Relaxed structures from a DFT study of interstitial P in HfZrO4 (P-1)

They can include metastable forms and reference structures, such as a clean host or a free molecule. Learned potentials proposed many of the starting structures, and made any amorphous part.

A periodic cell (Hf12O48PZr12, charge -3), relaxed in r2SCAN:
73
Lattice="-6.0065 5.1987 -5.2178 -6.0416 -5.2094 -5.2139 -3.3502 0.0228 10.493" pbc="T T T"
O -8.593 -0.894 -7.048
Zr -10.289 0.214 -6.741
Hf -7.603 -2.525 -6.399
Hf -7.324 2.795 -6.322
O -9.107 1.768 -6.055
O -10.942 -1.29 -5.321
O -6.408 1.314 -5.156
O -6.248 -3.956 -5.08
O -11.389 1.278 -5.07
O -8.241 -1.728 -4.424
O -8.117 3.497 -4.422
Hf -9.8 2.402 -4.135
Zr -6.895 -0.267 -3.761
Zr -12.065 -0.217 -3.689
O -8.638 0.88 -3.435
O -10.499 -1.359 -2.697
O -5.341 3.809 -2.717
O -5.487 -1.529 -2.606
O -5.885 1.345 -2.464
O -10.937 1.37 -2.479
O -5.893 -3.936 -2.426
O -7.685 -0.915 -1.788
O -2.492 -0.859 -1.804
O -12.722 -0.771 -1.763
O -7.635 4.301 -1.751
Zr -4.232 0.23 -1.635
Zr -9.347 0.203 -1.519
Zr -14.481 0.225 -1.421
Hf -6.459 2.795 -1.062
Hf -6.488 -2.421 -1.039
O -8.181 1.739 -0.778
O -8.205 -3.483 -0.735
O -3.025 1.48 -0.492
O -10.022 -1.302 -0.119
O -4.917 -1.268 -0.084
O -10.429 1.199 0.096
O -5.432 1.298 0.154
O -12.398 -1.618 0.722
O -7.242 -1.735 0.838
O -7.208 3.445 0.872
Hf -8.959 -2.804 1.129
Hf -8.946 2.371 1.143
Hf -3.824 2.336 1.161
Zr -11.181 -0.203 1.526
Zr -6.032 -0.228 1.529
Zr -0.868 -0.218 1.533
O -7.76 -4.319 1.813
O -12.969 0.838 1.83
O -7.781 0.838 1.818
O -2.586 0.914 1.938
O -9.64 -1.351 2.452
O -4.412 -1.342 2.518
O -9.495 3.829 2.584
O -10.096 1.344 2.745
O -9.969 -3.876 2.798
O -4.955 1.337 2.771
O -6.733 -0.927 3.429
Zr -8.493 0.171 3.789
Zr -3.342 0.224 3.757
Hf -5.591 2.853 4.135
Hf -5.519 -2.399 4.196
O -7.394 1.937 4.281
O -7.292 -3.393 4.431
O -9.444 -1.391 4.988
O -3.932 -1.249 5.143
O -9.133 3.945 5.174
O -4.5 1.326 5.373
O -5.936 -2.138 6.2
P -7.462 -0.137 6.161
Hf -7.986 -2.716 6.307
Hf -7.964 2.354 6.341
Zr -5.111 -0.151 6.827
O -6.425 1.698 7.642

A periodic cell (Hf12O48PZr12, charge -1), relaxed in r2SCAN:
73
Lattice="-6.0065 5.1987 -5.2178 -6.0416 -5.2094 -5.2139 -3.3502 0.0228 10.493" pbc="T T T"
O -8.534 -0.809 -7.04
Zr -10.28 0.215 -6.759
Hf -7.409 -2.395 -6.354
Hf -7.354 2.813 -6.277
O -9.044 1.701 -5.946
O -10.935 -1.257 -5.303
O -6.441 -3.828 -5.171
O -11.401 1.291 -5.087
O -6.254 1.289 -5.081
O -8.154 -1.707 -4.438
O -8.097 3.5 -4.408
Hf -9.834 -2.804 -4.119
Hf -9.815 2.397 -4.125
Zr -12.047 -0.22 -3.68
Zr -6.967 -0.195 -3.688
O -8.664 0.908 -3.375
O -5.389 -1.355 -2.733
O -10.456 -1.343 -2.7
O -5.425 3.644 -2.62
O -5.882 -3.822 -2.459
O -10.981 1.371 -2.473
O -5.857 1.257 -2.45
O -7.683 -0.879 -1.771
O -2.526 -0.912 -1.811
O -7.62 4.35 -1.754
O -12.748 -0.868 -1.736
Zr -9.407 0.234 -1.482
Zr -4.248 0.196 -1.507
Zr -14.461 0.283 -1.429
Hf -6.496 -2.38 -1.062
Hf -6.475 2.783 -1.044
O -3.106 1.781 -0.857
O -8.2 -3.448 -0.778
O -8.21 1.747 -0.779
O -10.017 -1.26 -0.075
O -4.912 -1.275 -0.107
O -10.533 1.309 0.136
O -5.372 1.289 0.139
O -7.225 -1.743 0.851
O -7.208 3.456 0.855
O -12.149 -2.094 0.956
Hf -8.95 -2.834 1.124
P -13.439 0.144 1.082
Hf -8.942 2.417 1.121
Zr -6.041 -0.198 1.525
Zr -0.815 -0.187 1.541
Zr -11.085 -0.209 1.561
O -7.784 -4.347 1.816
O -7.783 0.876 1.787
O -2.607 0.904 1.795
O -12.658 1.421 1.989
O -9.549 -1.37 2.548
O -4.442 -1.336 2.508
O -9.565 3.86 2.55
O -10.11 -3.842 2.737
O -4.929 1.379 2.737
O -10.031 1.366 2.782
O -6.706 -0.754 3.432
Zr -3.328 0.228 3.703
Zr -8.473 0.253 3.737
Hf -5.592 -2.322 4.129
Hf -5.562 2.794 4.192
O -7.425 -3.178 4.255
O -7.317 1.779 4.431
O -3.992 -1.282 5.136
O -9.21 -1.191 5.138
O -9.106 3.918 5.17
O -4.431 1.233 5.327
O -6.39 -1.582 5.942
Hf -8.144 -2.643 6.244
Hf -8.007 2.332 6.399
Zr -5.122 -0.214 6.768
O -6.926 0.783 7.061

A periodic cell (Hf12O48PZr12, charge +1), relaxed in r2SCAN:
73
Lattice="-6.0065 5.1987 -5.2178 -6.0416 -5.2094 -5.2139 -3.3502 0.0228 10.493" pbc="T T T"
O -8.516 -0.818 -7.015
Zr -10.306 0.191 -6.705
Hf -7.406 -2.378 -6.306
Hf -7.432 2.771 -6.306
O -9.146 1.731 -6.035
O -10.917 -1.257 -5.307
O -6.301 -3.895 -5.125
O -6.291 1.244 -5.104
O -11.436 1.28 -5.075
O -8.128 -1.723 -4.398
O -8.17 3.461 -4.396
Hf -9.855 -2.789 -4.099
Hf -4.821 -2.671 -4.096
Hf -9.865 2.399 -4.11
Zr -12.067 -0.19 -3.652
Zr -6.978 -0.18 -3.679
O -8.696 0.888 -3.399
O -10.494 -1.326 -2.666
O -5.381 -1.309 -2.689
O -5.307 3.89 -2.749
O -5.822 -3.812 -2.497
O -5.848 1.394 -2.478
O -10.98 1.387 -2.429
O -12.844 -0.926 -1.782
O -7.663 -0.853 -1.752
O -2.533 -0.857 -1.783
O -7.61 4.357 -1.796
Zr -14.705 0.125 -1.513
Zr -4.257 0.246 -1.487
Zr -9.371 0.251 -1.458
Hf -6.457 2.84 -1.073
Hf -6.491 -2.366 -1.042
O -8.191 -3.451 -0.758
O -8.147 1.773 -0.782
O -3.084 1.785 -0.808
O -4.922 -1.259 -0.088
O -9.992 -1.266 -0.048
P -12.886 0.219 0.113
O -5.379 1.306 0.151
O -10.382 1.378 0.186
O -7.192 3.516 0.817
O -7.219 -1.735 0.86
O -12.314 -1.865 0.975
Hf -8.942 -2.818 1.142
Hf -8.873 2.427 1.135
Zr -6.037 -0.201 1.547
Zr -0.934 -0.221 1.493
Zr -10.986 -0.195 1.601
O -12.902 0.92 1.754
O -2.631 0.91 1.801
O -7.816 -4.321 1.883
O -7.758 0.89 1.851
O -4.434 -1.324 2.528
O -9.629 3.845 2.523
O -9.504 -1.38 2.59
O -10.182 -3.824 2.757
O -10.045 1.358 2.797
O -4.933 1.383 2.765
O -6.732 -0.864 3.49
Zr -3.329 0.263 3.725
Zr -8.457 0.245 3.787
Hf -5.478 -2.299 4.176
Hf -5.545 2.808 4.207
O -7.182 -3.499 4.505
O -7.291 1.768 4.471
O -3.995 -1.212 5.15
O -9.285 3.85 5.144
O -9.148 -1.262 5.184
O -4.479 1.303 5.36
O -6.369 -1.723 6.072
Hf -8.069 2.4 6.365
Zr -5.204 -0.18 6.765
O -6.954 0.836 7.051

A periodic cell (Hf12O48PZr12, charge +3), relaxed in r2SCAN:
73
Lattice="-6.0065 5.1987 -5.2178 -6.0416 -5.2094 -5.2139 -3.3502 0.0228 10.493" pbc="T T T"
O -8.572 -0.875 -7.003
Zr -10.283 0.217 -6.719
Hf -7.427 -2.391 -6.334
Hf -7.376 2.765 -6.304
O -9.096 1.722 -6
O -10.931 -1.298 -5.319
O -6.302 -4.024 -5.102
O -11.424 1.249 -5.073
O -6.338 1.283 -5.093
O -8.174 -1.742 -4.427
O -8.158 3.475 -4.425
Hf -9.882 -2.808 -4.076
Hf -9.859 2.383 -4.13
Zr -7.069 -0.202 -3.756
Zr -12.059 -0.248 -3.664
O -8.681 0.893 -3.387
O -5.01 -1.042 -3.145
O -10.446 -1.362 -2.678
O -5.369 3.94 -2.731
O -5.852 -3.679 -2.487
O -10.948 1.35 -2.465
O -5.673 1.41 -2.487
O -7.482 -0.88 -1.826
O -2.462 -0.882 -1.845
O -12.699 -0.823 -1.703
O -7.663 4.32 -1.749
Zr -9.369 0.198 -1.466
Zr -14.417 0.196 -1.427
Zr -4.229 0.231 -1.389
Hf -6.453 2.817 -1.069
Hf -6.583 -2.469 -0.942
O -8.142 1.684 -0.766
O -3.049 1.694 -0.782
O -8.258 -3.472 -0.727
O -4.936 -1.305 -0.163
O -10.016 -1.277 -0.057
O -10.506 1.285 0.136
O -5.371 1.266 0.166
O -12.351 -1.76 0.912
O -7.231 -1.769 0.9
O -7.184 3.429 0.851
Hf -8.879 2.326 1.123
Hf -8.967 -2.784 1.174
Zr -1.01 -0.246 1.538
Zr -11.151 -0.204 1.574
Zr -6.044 -0.211 1.574
O -7.807 -4.361 1.848
O -7.769 0.828 1.855
O -12.898 0.898 1.851
O -2.661 0.906 1.859
O -4.45 -1.359 2.517
O -9.618 -1.346 2.544
O -9.425 3.81 2.588
O -10.049 -3.855 2.809
O -4.971 1.349 2.787
O -10.093 1.365 2.761
O -6.745 -0.899 3.486
Zr -3.39 0.212 3.748
Zr -8.484 0.22 3.784
Hf -5.532 -2.415 4.11
Hf -5.572 2.804 4.197
O -7.36 1.887 4.41
O -7.257 -3.467 4.523
O -9.24 -1.416 5.105
O -4.019 -1.316 5.192
O -9.158 3.92 5.179
O -4.479 1.265 5.407
O -6.429 -1.507 6.051
P -7.481 -0.317 6.143
Hf -8.172 -2.99 6.321
Hf -8.107 2.56 6.315
Zr -4.782 -0.199 6.893
O -6.75 0.82 6.981

A periodic cell (Hf12O48PZr12, charge +5), relaxed in r2SCAN:
73
Lattice="-6.0065 5.1987 -5.2178 -6.0416 -5.2094 -5.2139 -3.3502 0.0228 10.493" pbc="T T T"
O -8.565 -0.833 -7.049
Zr -10.365 0.072 -6.681
O -9.13 1.858 -6.379
Hf -7.462 -2.387 -6.344
Hf -6.98 2.928 -6.026
O -10.937 -1.329 -5.286
O -6.384 -3.958 -5.165
O -11.3 1.27 -5.107
O -6.22 1.285 -5.13
O -8.095 3.495 -4.477
O -8.132 -1.77 -4.437
Hf -5.014 -2.813 -4.247
Hf -9.852 -2.838 -4.108
Hf -9.864 2.458 -4.1
Zr -12.025 -0.217 -3.668
Zr -6.988 -0.219 -3.697
O -8.66 0.914 -3.507
O -10.443 -1.361 -2.703
O -5.342 -1.408 -2.728
O -5.3 3.824 -2.659
O -5.867 -3.894 -2.519
O -5.783 1.319 -2.493
O -10.934 1.374 -2.484
O -2.518 -1.297 -1.956
O -7.627 -0.865 -1.799
O -7.654 4.292 -1.772
O -12.702 -0.809 -1.719
Zr -9.362 0.197 -1.512
Zr -4.309 0.188 -1.506
Zr -14.416 0.281 -1.488
Hf -6.478 -2.395 -1.066
Hf -6.47 2.777 -1.06
O -8.161 -3.477 -0.758
O -8.193 1.742 -0.773
O -3.069 1.659 -0.841
O -9.996 -1.291 -0.086
O -4.888 -1.275 -0.095
O -10.5 1.241 0.117
O -5.406 1.25 0.128
O -7.198 -1.696 0.842
O -7.198 3.475 0.835
O -12.298 -1.737 0.901
Hf -8.889 -2.779 1.104
Hf -8.889 2.465 1.064
Zr -11.079 -0.298 1.499
Zr -6.04 -0.18 1.553
Zr -0.926 -0.193 1.607
O -2.647 0.875 1.838
O -7.715 -4.267 1.855
O -7.939 0.881 1.934
O -12.855 1.114 1.929
O -4.473 -1.35 2.516
O -9.581 -1.275 2.554
O -10.569 1.761 2.62
P -12.068 2.395 2.606
O -9.436 3.948 2.635
O -10.077 -3.809 2.735
O -4.966 1.362 2.743
O -6.665 -0.839 3.631
Zr -3.357 0.24 3.731
Zr -8.324 0.156 3.825
Hf -5.541 2.83 4.142
Hf -5.526 -2.482 4.163
O -7.322 -3.363 4.525
O -7.289 1.804 4.496
O -9.195 -1.267 5.156
O -4.085 -1.275 5.19
O -4.443 1.308 5.345
O -8.942 4.037 5.314
O -6.242 -1.986 6.416
Hf -7.915 2.366 6.437
Zr -4.983 -0.087 6.782
O -6.807 0.775 7.073

A periodic cell (Hf12O48PZr12, charge -2, atomic moments summing to 0.7 μB), relaxed in r2SCAN:
73
Lattice="-6.0065 5.1987 -5.2178 -6.0416 -5.2094 -5.2139 -3.3502 0.0228 10.493" pbc="T T T"
O -8.514 -0.822 -7.013
Zr -10.26 0.233 -6.832
Hf -7.373 -2.389 -6.337
Hf -7.44 2.779 -6.325
O -9.063 1.643 -5.863
O -10.935 -1.259 -5.308
O -6.423 -3.846 -5.16
O -11.434 1.295 -5.088
O -6.243 1.286 -5.082
O -8.139 -1.708 -4.422
O -8.162 3.497 -4.407
Hf -9.83 -2.789 -4.132
Hf -9.837 2.375 -4.102
Zr -12.051 -0.216 -3.691
Zr -6.928 -0.199 -3.69
O -8.646 0.906 -3.351
O -5.373 -1.368 -2.726
O -10.448 -1.335 -2.702
O -5.457 3.676 -2.624
O -5.907 -3.831 -2.475
O -10.983 1.362 -2.468
O -5.861 1.279 -2.446
O -12.757 -0.89 -1.766
O -7.662 -0.872 -1.762
O -2.554 -0.899 -1.828
O -7.645 4.34 -1.766
Zr -9.387 0.238 -1.477
Zr -4.261 0.217 -1.518
Zr -14.485 0.241 -1.433
Hf -6.489 -2.386 -1.066
Hf -6.473 2.796 -1.046
O -3.093 1.784 -0.852
O -8.208 -3.438 -0.786
O -8.199 1.749 -0.769
O -4.918 -1.27 -0.107
O -9.986 -1.243 -0.078
O -10.52 1.331 0.139
O -5.372 1.296 0.137
O -7.215 3.471 0.843
O -7.226 -1.745 0.86
O -12.047 -2.114 0.974
P -13.427 -0.033 1.004
Hf -8.962 -2.822 1.132
Hf -8.941 2.42 1.119
Zr -6.044 -0.195 1.522
Zr -0.856 -0.208 1.501
Zr -11.098 -0.158 1.591
O -7.794 -4.348 1.811
O -7.77 0.888 1.796
O -2.622 0.9 1.782
O -12.563 1.551 2.18
O -4.461 -1.335 2.511
O -9.598 3.864 2.503
O -9.522 -1.368 2.571
O -10.114 -3.843 2.741
O -4.927 1.391 2.734
O -9.995 1.364 2.794
O -6.704 -0.747 3.44
Zr -3.332 0.23 3.699
Zr -8.466 0.253 3.767
Hf -5.603 -2.326 4.133
Hf -5.532 2.813 4.19
O -7.421 -3.216 4.266
O -7.302 1.815 4.43
O -3.997 -1.278 5.118
O -9.289 3.893 5.08
O -9.177 -1.212 5.159
O -4.423 1.229 5.317
O -6.389 -1.581 5.93
Hf -8.075 -2.747 6.296
Hf -7.983 2.42 6.356
Zr -5.144 -0.199 6.75
O -6.94 0.823 7.049

A periodic cell (Hf12O48PZr12, atomic moments summing to 0.7 μB), relaxed in r2SCAN:
73
Lattice="-6.0065 5.1987 -5.2178 -6.0416 -5.2094 -5.2139 -3.3502 0.0228 10.493" pbc="T T T"
O -8.549 -0.8 -7.051
Zr -10.286 0.234 -6.648
Hf -7.428 -2.385 -6.35
Hf -7.359 2.81 -6.292
O -9.063 1.715 -5.957
O -10.935 -1.251 -5.293
O -6.447 -3.838 -5.17
O -11.402 1.289 -5.066
O -6.265 1.279 -5.091
O -8.164 -1.695 -4.44
O -8.101 3.492 -4.404
Hf -9.842 -2.808 -4.11
Hf -9.824 2.417 -4.105
Zr -6.978 -0.184 -3.692
Zr -12.056 -0.218 -3.645
O -8.677 0.909 -3.38
O -10.47 -1.343 -2.686
O -5.403 -1.339 -2.722
O -5.319 3.776 -2.673
O -5.814 -3.842 -2.481
O -5.85 1.333 -2.469
O -10.985 1.374 -2.454
O -7.677 -0.868 -1.769
O -2.525 -0.895 -1.801
O -7.599 4.349 -1.787
O -12.788 -0.883 -1.728
Zr -9.396 0.243 -1.476
Zr -4.253 0.206 -1.506
Hf -6.499 -2.373 -1.063
Hf -6.461 2.814 -1.064
O -3.115 1.789 -0.853
O -8.185 -3.463 -0.783
O -8.188 1.764 -0.785
O -10.01 -1.264 -0.07
O -4.914 -1.274 -0.105
O -10.498 1.308 0.149
O -5.378 1.295 0.138
O -7.226 -1.743 0.838
O -7.202 3.475 0.838
P -13.32 0.131 0.92
O -12.165 -2.091 0.978
Hf -8.952 -2.834 1.111
Hf -8.921 2.425 1.114
Zr -6.046 -0.198 1.528
Zr -0.843 -0.189 1.506
Zr -11.008 -0.205 1.585
O -7.792 -4.336 1.832
O -7.782 0.875 1.797
O -2.606 0.908 1.793
O -12.686 1.306 1.961
O -4.442 -1.331 2.513
O -9.576 3.869 2.532
O -9.532 -1.383 2.563
O -10.131 -3.839 2.73
O -4.928 1.373 2.742
O -10.026 1.369 2.786
O -6.721 -0.796 3.441
Zr -8.529 -4.937 3.741
Zr -3.331 0.224 3.702
Zr -8.464 0.249 3.752
Hf -5.593 -2.336 4.15
Hf -5.563 2.796 4.198
O -7.403 -3.261 4.337
O -7.308 1.766 4.441
O -4.006 -1.28 5.132
O -9.207 -1.207 5.149
O -9.147 3.901 5.134
O -4.434 1.238 5.324
O -6.395 -1.638 5.987
Hf -8.179 -2.643 6.275
Hf -8.009 2.333 6.388
Zr -5.148 -0.213 6.757
O -6.949 0.767 7.05

A periodic cell (Hf12O48PZr12, charge +2, atomic moments summing to 0.7 μB), relaxed in r2SCAN:
73
Lattice="-6.0065 5.1987 -5.2178 -6.0416 -5.2094 -5.2139 -3.3502 0.0228 10.493" pbc="T T T"
O -8.509 -0.835 -7.026
Zr -10.311 0.176 -6.691
Hf -7.401 -2.392 -6.284
Hf -7.442 2.776 -6.305
O -9.144 1.722 -6.051
O -10.924 -1.263 -5.305
O -6.277 -3.893 -5.129
O -11.433 1.273 -5.078
O -6.283 1.255 -5.099
O -8.124 -1.726 -4.396
O -8.168 3.461 -4.404
Hf -9.852 -2.797 -4.098
Hf -4.828 -2.627 -4.089
Hf -9.872 2.403 -4.115
Zr -12.06 -0.197 -3.654
Zr -6.993 -0.17 -3.676
O -8.702 0.891 -3.403
O -5.306 3.897 -2.751
O -10.483 -1.332 -2.669
O -5.38 -1.283 -2.687
O -5.782 -3.802 -2.501
O -5.855 1.403 -2.483
O -10.981 1.385 -2.435
O -12.814 -0.911 -1.766
O -7.666 -0.853 -1.753
O -2.538 -0.852 -1.793
O -7.608 4.356 -1.797
Zr -14.717 0.113 -1.547
Zr -9.375 0.241 -1.469
Zr -4.26 0.257 -1.485
Hf -6.471 2.837 -1.064
Hf -6.489 -2.366 -1.046
O -8.186 -3.46 -0.762
O -8.177 1.775 -0.777
O -3.074 1.778 -0.795
O -4.92 -1.26 -0.092
O -10.002 -1.27 -0.035
O -5.382 1.303 0.145
P -13.005 0.219 0.183
O -10.444 1.318 0.189
O -7.204 3.503 0.831
O -12.352 -1.7 0.905
O -7.217 -1.738 0.853
Hf -8.923 -2.835 1.126
Hf -8.887 2.418 1.124
Zr -6.035 -0.204 1.543
Zr -0.938 -0.219 1.492
Zr -10.902 -0.232 1.658
O -12.879 0.883 1.702
O -2.624 0.911 1.807
O -7.808 -4.327 1.885
O -7.766 0.885 1.854
O -4.434 -1.326 2.526
O -9.632 3.84 2.518
O -9.484 -1.39 2.601
O -10.171 -3.826 2.753
O -10.043 1.349 2.803
O -4.933 1.376 2.757
O -6.735 -0.877 3.491
Zr -3.329 0.253 3.723
Zr -8.427 0.259 3.801
Hf -5.48 -2.306 4.168
Hf -5.532 2.806 4.176
O -7.158 -3.54 4.545
O -7.271 1.773 4.493
O -4.005 -1.232 5.148
O -9.278 3.852 5.138
O -9.145 -1.252 5.189
O -4.484 1.308 5.357
O -6.379 -1.714 6.074
Hf -8.1 2.408 6.366
Zr -5.211 -0.173 6.759
O -6.923 0.908 7.062

A periodic cell (Hf12O48PZr12, charge +4, atomic moments summing to 0.7 μB), relaxed in r2SCAN:
73
Lattice="-6.0065 5.1987 -5.2178 -6.0416 -5.2094 -5.2139 -3.3502 0.0228 10.493" pbc="T T T"
O -8.547 -0.869 -7.026
Zr -10.336 0.068 -6.684
Hf -7.424 -2.402 -6.317
O -9.073 1.802 -6.292
Hf -7.041 2.909 -6.068
O -10.936 -1.33 -5.288
O -6.341 -3.947 -5.128
O -11.313 1.264 -5.103
O -6.223 1.284 -5.149
O -8.1 3.515 -4.477
O -8.137 -1.76 -4.428
Hf -4.928 -2.785 -4.181
Hf -9.847 -2.838 -4.108
Hf -9.86 2.447 -4.115
Zr -12.035 -0.216 -3.664
Zr -6.989 -0.212 -3.7
O -8.658 0.931 -3.479
O -10.448 -1.36 -2.703
O -5.404 -1.331 -2.729
O -5.293 3.837 -2.669
O -5.841 -3.871 -2.498
O -5.788 1.347 -2.499
O -10.944 1.374 -2.488
O -2.549 -1.249 -1.959
O -7.655 -0.868 -1.792
O -7.639 4.305 -1.773
O -12.703 -0.81 -1.709
Zr -9.37 0.206 -1.508
Zr -4.306 0.197 -1.518
Zr -14.419 0.28 -1.464
Hf -6.483 -2.385 -1.07
Hf -6.473 2.786 -1.06
O -8.162 -3.474 -0.753
O -8.184 1.743 -0.767
O -3.053 1.653 -0.826
O -9.994 -1.295 -0.082
O -4.895 -1.276 -0.106
O -10.484 1.237 0.109
O -5.403 1.251 0.128
O -7.197 3.468 0.844
O -12.291 -1.754 0.901
O -7.2 -1.7 0.853
Hf -8.897 -2.786 1.114
Hf -8.907 2.465 1.071
Zr -11.081 -0.294 1.513
Zr -6.04 -0.183 1.551
Zr -0.901 -0.185 1.593
O -2.628 0.888 1.841
O -7.73 -4.281 1.854
O -7.962 0.878 1.939
O -12.83 0.954 1.861
O -4.467 -1.346 2.503
O -9.566 -1.293 2.574
O -10.656 1.792 2.593
P -12.223 2.404 2.601
O -9.44 3.937 2.631
O -4.959 1.362 2.741
O -10.08 -3.825 2.75
O -6.651 -0.826 3.614
Zr -3.345 0.243 3.728
Zr -8.325 0.147 3.833
Hf -5.537 2.831 4.15
Hf -5.525 -2.472 4.17
O -7.325 -3.35 4.496
O -7.279 1.794 4.49
O -9.174 -1.268 5.177
O -4.038 -1.266 5.172
O -8.969 4.015 5.292
O -4.443 1.302 5.35
O -6.186 -1.969 6.298
Hf -7.929 2.379 6.418
Zr -4.996 -0.113 6.777
O -6.814 0.787 7.062

A periodic cell (Hf12O48PZr12, charge +3), relaxed in r2SCAN:
73
Lattice="-6.0065 5.1987 -5.2178 -6.0416 -5.2094 -5.2139 -3.3502 0.0228 10.493" pbc="T T T"
O -8.501 -0.856 -6.981
Zr -10.255 0.221 -6.727
Hf -7.33 -2.383 -6.275
Hf -7.319 2.804 -6.296
O -9.061 1.772 -6.063
O -10.897 -1.271 -5.324
O -6.312 -3.948 -5.083
O -11.373 1.288 -5.103
O -6.246 1.287 -5.081
O -8.061 -1.73 -4.392
O -8.066 3.465 -4.415
Hf -9.745 2.405 -4.167
Hf -4.787 -2.852 -4.093
Hf -9.768 -2.775 -4.136
Zr -11.947 -0.273 -3.708
Zr -6.865 -0.203 -3.683
O -8.588 0.9 -3.398
O -10.425 -1.355 -2.699
O -5.302 -1.373 -2.712
O -5.328 3.859 -2.696
O -10.908 1.274 -2.565
O -5.858 -3.84 -2.481
O -5.803 1.365 -2.477
O -2.45 -0.814 -1.752
O -7.675 4.311 -1.772
O -7.607 -0.862 -1.725
O -12.742 -0.826 -1.748
Zr -9.293 0.247 -1.519
Zr -4.223 0.232 -1.499
Zr -14.524 0.158 -1.414
Hf -6.441 -2.398 -1.059
Hf -6.447 2.826 -1.091
O -8.196 -3.455 -0.75
O -3.011 1.768 -0.825
O -8.185 1.758 -0.711
O -4.923 -1.229 -0.139
O -10.015 -1.187 -0.048
O -5.327 1.357 0.099
O -10.53 1.44 0.28
O -7.17 3.507 0.842
O -12.296 -1.776 0.901
O -7.13 -1.797 1.017
Hf -9.027 -2.771 1.051
Hf -8.773 2.403 1.244
Zr -0.901 -0.227 1.538
Zr -5.944 -0.044 1.49
Zr -11.177 -0.224 1.642
O -12.928 0.843 1.81
O -7.737 0.861 1.831
O -2.638 0.88 1.822
O -7.624 -4.128 1.957
O -4.52 -1.351 2.39
O -9.541 -1.367 2.568
O -9.498 3.886 2.578
O -10.04 -3.839 2.744
O -4.933 1.399 2.732
O -10.026 1.375 2.802
Hf -6.436 -2.622 2.908
O -6.743 -0.734 3.486
Zr -3.364 0.233 3.672
Zr -8.47 0.257 3.795
Hf -5.577 2.855 4.175
O -7.311 1.839 4.433
O -7.446 -3.389 4.458
P -5.245 -2.383 5.036
O -9.093 -1.259 5.195
O -4.039 -1.316 5.249
O -9.095 3.937 5.202
O -4.471 1.278 5.343
O -6.168 -1.895 6.236
Hf -8.029 2.428 6.369
Zr -5.108 -0.074 6.899
O -6.89 0.83 7.016

A periodic cell (Hf12O48PZr12, charge +1), relaxed in r2SCAN:
73
Lattice="-6.0065 5.1987 -5.2178 -6.0416 -5.2094 -5.2139 -3.3502 0.0228 10.493" pbc="T T T"
O -8.551 -0.879 -7.013
Zr -10.276 0.22 -6.718
Hf -7.441 -2.436 -6.313
Hf -7.375 2.819 -6.313
O -9.095 1.753 -6.026
O -10.933 -1.289 -5.314
O -6.3 -3.98 -5.105
O -11.392 1.276 -5.076
O -6.296 1.281 -5.129
O -8.172 -1.762 -4.398
O -8.109 3.461 -4.408
Hf -9.862 -2.826 -4.103
Hf -9.827 2.387 -4.113
Zr -12.049 -0.233 -3.674
Zr -6.943 -0.242 -3.719
O -8.647 0.876 -3.422
O -10.454 -1.364 -2.691
O -5.328 -1.355 -2.745
O -5.338 3.855 -2.709
O -5.863 -3.844 -2.483
O -10.945 1.342 -2.467
O -5.809 1.358 -2.506
O -7.622 -0.873 -1.783
O -2.486 -0.85 -1.817
O -7.635 4.322 -1.757
O -12.738 -0.868 -1.731
Zr -9.342 0.222 -1.497
Zr -4.259 0.188 -1.513
Zr -14.464 0.215 -1.439
Hf -6.454 -2.385 -1.071
Hf -6.458 2.812 -1.064
Hf -11.533 -2.35 -1.043
O -8.147 -3.448 -0.775
O -8.174 1.737 -0.768
O -3.096 1.712 -0.798
O -4.879 -1.27 -0.098
O -10.017 -1.233 -0.071
O -10.508 1.295 0.141
O -5.399 1.269 0.137
O -12.376 -1.741 0.849
O -7.18 -1.713 0.845
O -7.19 3.445 0.848
Hf -8.878 -2.78 1.139
Hf -8.911 2.38 1.135
Zr -11.213 -0.207 1.538
Zr -0.932 -0.222 1.534
Zr -6.018 -0.185 1.551
O -7.767 -4.334 1.839
O -12.943 0.867 1.829
O -2.653 0.871 1.823
O -7.793 0.852 1.863
O -9.627 -1.354 2.519
O -4.474 -1.358 2.544
O -9.479 3.828 2.574
O -10.161 1.393 2.739
O -10.043 -3.837 2.797
O -4.946 1.356 2.782
O -6.769 -0.871 3.52
Zr -8.69 0.165 3.701
Zr -3.332 0.241 3.758
Hf -5.524 -2.453 4.176
O -7.295 -3.445 4.461
O -7.217 1.737 4.454
O -9.288 -1.359 5.137
O -3.98 -1.281 5.167
O -9.123 3.92 5.172
P -6.815 0.023 5.253
O -4.343 1.378 5.393
O -6.389 -1.745 6.088
Hf -8.126 -2.833 6.358
Hf -8.105 2.474 6.363
Zr -4.954 -0.146 6.828
O -6.851 0.915 7.03
